Relaxed crystal structures

Li2MgHgAs2 (P-4m2), relaxed in r2SCAN:
{"group": "P-4m2", "cell": {"a": 4.416, "c": 6.214}, "sites": [["Li", "1a", 0, 0, 0], ["Li", "1c", 0.5, 0.5, 0.5], ["Mg", "1b", 0.5, 0.5, 0], ["Hg", "1d", 0, 0, 0.5], ["As", "2g", 0, 0.5, 0.2387]]}

Li3MgCd2P3 (I-4m2), relaxed in r2SCAN:
{"group": "I-4m2", "cell": {"a": 4.284, "c": 18.159}, "sites": [["Mg", "2a", 0, 0, 0], ["Cd", "4e", 0, 0, 0.3346], ["Li", "2b", 0, 0, 0.5], ["Li", "4e", 0, 0, 0.1667], ["P", "4f", 0, 0.5, 0.0802], ["P", "2d", 0, 0.5, 0.75]]}

Li3MgCd2P3 (P3m1), relaxed in r2SCAN:
{"group": "P3m1", "cell": {"a": 4.284, "c": 10.489}, "sites": [["Mg", "1a", 0, 0, 0], ["P", "1a", 0, 0, 0.2463], ["Li", "1a", 0, 0, 0.4984], ["Cd", "1b", "1/3", "2/3", 0.333], ["P", "1b", "1/3", "2/3", 0.5836], ["Li", "1b", "1/3", "2/3", 0.8332], ["Cd", "1c", "2/3", "1/3", 0.6694], ["P", "1c", "2/3", "1/3", 0.9223], ["Li", "1c", "2/3", "1/3", 0.1711]]}

Na3Mg3As2P (P4/nmm), relaxed in r2SCAN:
{"group": "P4/nmm", "origin": 2, "cell": {"a": 4.364, "c": 21.108}, "sites": [["Mg", "2a", 0.75, 0.25, 0], ["Mg", "4f", 0.75, 0.25, 0.3309], ["P", "2c", 0.25, 0.25, 0.0674], ["As", "2c", 0.25, 0.25, 0.4042], ["As", "2c", 0.25, 0.25, 0.7422], ["Na", "2c", 0.25, 0.25, 0.2055], ["Na", "2c", 0.25, 0.25, 0.5449], ["Na", "2c", 0.25, 0.25, 0.8811]]}
